Relaxed surfaces of Hf23N24 (R-3m)

Miller indices refer to the conventional cell with roughly a = 3.2 Å, c = 185.9 Å. A slab's termination, or an adsorbate's site, needn't be the most stable one. Unless it was free, the lattice is the bulk crystal's, which may come from another functional.

A (0001) slab (Hf23N24), relaxed in r2SCAN+rVV10:
47
Lattice="3.1824 0 0 -1.5912 2.7561 0 0 0 75.3207" pbc="T T F"
N 0 0 7.466
Hf 1.591 0.919 8.244
N 0 1.837 9.909
Hf 0 0 11.11
N 1.591 0.919 12.358
Hf 0 1.837 13.757
N 1.591 0.919 15.17
Hf 0 0 16.416
N 0 1.837 17.665
Hf 1.591 0.919 19.07
N 0 1.837 20.475
Hf 0 0 21.727
N 1.591 0.919 22.977
Hf 0 1.837 24.381
N 1.591 0.919 25.786
Hf 0 0 27.038
N 0 1.837 28.289
Hf 1.591 0.919 29.693
N 0 1.837 31.097
Hf 0 0 32.349
N 1.591 0.919 33.6
Hf 0 1.837 35.005
N 1.591 0.919 36.409
Hf 0 0 37.66
N 0 1.837 38.912
Hf 1.591 0.919 40.316
N 0 1.837 41.721
Hf 0 0 42.972
N 1.591 0.919 44.224
Hf 0 1.837 45.628
N 1.591 0.919 47.032
Hf 0 0 48.283
N 0 1.837 49.535
Hf 1.591 0.919 50.94
N 0 1.837 52.343
Hf 0 0 53.594
N 1.591 0.919 54.846
Hf 0 1.837 56.251
N 1.591 0.919 57.656
Hf 0 0 58.905
N 0 1.837 60.151
Hf 1.591 0.919 61.563
N 0 1.837 62.963
Hf 0 0 64.211
N 1.591 0.919 65.412
Hf 0 1.837 67.077
N 0 0 67.854
